Relaxed structures: Au5Sn with Ni on 6 of 20 Au sites and Pb on 2 of 4 Sn sites

The cell and atoms relaxed within their starting symmetry. The learned potential PET-MAD chose the sites of any additives.

The crystal (Au14Ni6Pb2Sn2), relaxed in r2SCAN:
24
Lattice="7.2479 0.3257 -0.1166 1.0038 7.3212 -0.222 3.2765 2.9497 7.5825" pbc="T T T"
Pb 4.588 6.921 -0.207
Au 5.956 1.529 0.056
Au 2.565 4.979 0.32
Au 5.152 4.14 1.033
Au 7.254 6.211 1.002
Au 2.542 2.296 1.106
Ni 2.075 7.506 1.127
Au 5.576 8.078 2.315
Au 7.121 2.576 2.443
Ni 3.755 6.027 2.487
Ni 8.852 4.646 2.638
Ni 3.144 8.662 3.337
Sn 8.719 7.07 3.419
Au 6.339 5.242 3.474
Pb 3.915 3.437 3.61
Au 4.586 7.018 4.778
Au 6.898 8.764 4.784
Au 8.117 3.491 4.961
Ni 9.872 5.503 5.121
Ni 9.432 8.229 5.608
Au 5.235 4.39 6.022
Au 7.455 6.218 6.083
Au 4.335 9.55 6.06
Sn 10.842 6.69 7.208
